Relaxed crystal structures

InGa2As3 (Cc), relaxed in r2SCAN+rVV10:
{"group": "Cc", "cell": {"a": 7.085, "b": 12.295, "c": 7.073, "beta": 109.27}, "sites": [["In", "4a", 0, 0.086, 0], ["Ga", "4a", 0.0003, 0.417, -0.0001], ["Ga", "4a", 0.4992, 0.246, -0.0006], ["As", "4a", 0.364, 0.4071, 0.1102], ["As", "4a", 0.3675, 0.2399, 0.6302], ["As", "4a", 0.3918, 0.0817, 0.1321]]}

InGa2P3 (Cc), relaxed in r2SCAN+rVV10:
{"group": "Cc", "cell": {"a": 6.833, "b": 11.86, "c": 6.821, "beta": 109.25}, "sites": [["In", "4a", 0, 0.0861, 0], ["Ga", "4a", 0.0003, 0.417, -0.0002], ["Ga", "4a", 0.4992, 0.2459, -0.0008], ["P", "4a", 0.3632, 0.4065, 0.1093], ["P", "4a", 0.367, 0.2393, 0.6303], ["P", "4a", 0.3929, 0.0817, 0.1322]]}
